Relaxed structures: CuGa2S3Br

In CuGa2S3Br, a fraction x of the Ga atoms was replaced by Al. Every composition used one cell of 7 atoms with 2 of these sites, and the atoms and the lattice relaxed.

CuGa2S3Br (Cm), relaxed in PBEsol (our DFT code):
{"group": "Cm", "cell": {"a": 12.384, "b": 3.684, "c": 6.561, "beta": 99.02}, "sites": [["Br", "2a", 0.207, 0, 0.0601], ["Cu", "2a", 0.003, 0, 0.9997], ["Ga", "2a", 0.0139, 0.5, 0.4963], ["Ga", "2a", 0.2682, 0, 0.7395], ["S", "2a", 0.2053, 0.5, 0.543], ["S", "2a", 0.4523, 0.5, 0.3111], ["S", "2a", 0.4539, 0, 0.8122]]}

CuGa2S3Br (Cm), relaxed in PBEsol+U (VASP):
{"group": "Cm", "cell": {"a": 12.377, "b": 3.676, "c": 6.578, "beta": 98.96}, "sites": [["Br", "2a", 0.2076, 0, 0.0588], ["Cu", "2a", 0.0039, 0, 0.0012], ["Ga", "2a", 0.0135, 0.5, 0.4973], ["Ga", "2a", 0.2679, 0, 0.7384], ["S", "2a", 0.2049, 0.5, 0.5424], ["S", "2a", 0.4525, 0.5, 0.3127], ["S", "2a", 0.4532, 0, 0.8111]]}

CuAlGaS3Br (Cm), relaxed in PBEsol (our DFT code):
{"group": "Cm", "cell": {"a": 12.344, "b": 3.677, "c": 6.577, "beta": 99.12}, "sites": [["Al", "2a", 0.2678, 0, 0.7446], ["Br", "2a", 0.2086, 0, 0.0599], ["Cu", "2a", 0.0008, 0, 0.9964], ["Ga", "2a", 0.0142, 0.5, 0.4936], ["S", "2a", 0.2067, 0.5, 0.5514], ["S", "2a", 0.4528, 0.5, 0.3083], ["S", "2a", 0.4529, 0, 0.8076]]}

CuAlGaS3Br (Cm), relaxed in PBEsol+U (VASP):
{"group": "Cm", "cell": {"a": 12.347, "b": 3.669, "c": 6.591, "beta": 99.0}, "sites": [["Al", "2a", 0.2674, 0, 0.7428], ["Br", "2a", 0.209, 0, 0.0583], ["Cu", "2a", 0.0023, 0, 0.9983], ["Ga", "2a", 0.0138, 0.5, 0.4951], ["S", "2a", 0.206, 0.5, 0.55], ["S", "2a", 0.4521, 0, 0.8072], ["S", "2a", 0.4531, 0.5, 0.3103]]}

CuAl2S3Br (Cm), relaxed in PBEsol (our DFT code):
{"group": "Cm", "cell": {"a": 12.343, "b": 3.68, "c": 6.541, "beta": 99.15}, "sites": [["Al", "2a", 0.0142, 0.5, 0.4933], ["Al", "2a", 0.2671, 0, 0.7448], ["Br", "2a", 0.2086, 0, 0.0621], ["Cu", "2a", 0.0017, 0, 0.9936], ["S", "2a", 0.2041, 0.5, 0.5525], ["S", "2a", 0.4519, 0, 0.8038], ["S", "2a", 0.4561, 0.5, 0.3117]]}

CuAl2S3Br (Cm), relaxed in PBEsol+U (VASP):
{"group": "Cm", "cell": {"a": 12.345, "b": 3.672, "c": 6.566, "beta": 99.01}, "sites": [["Al", "2a", 0.0137, 0.5, 0.4945], ["Al", "2a", 0.2668, 0, 0.7432], ["Br", "2a", 0.2089, 0, 0.0601], ["Cu", "2a", 0.0029, 0, 0.9958], ["S", "2a", 0.2037, 0.5, 0.5516], ["S", "2a", 0.4513, 0, 0.8034], ["S", "2a", 0.4562, 0.5, 0.3132]]}
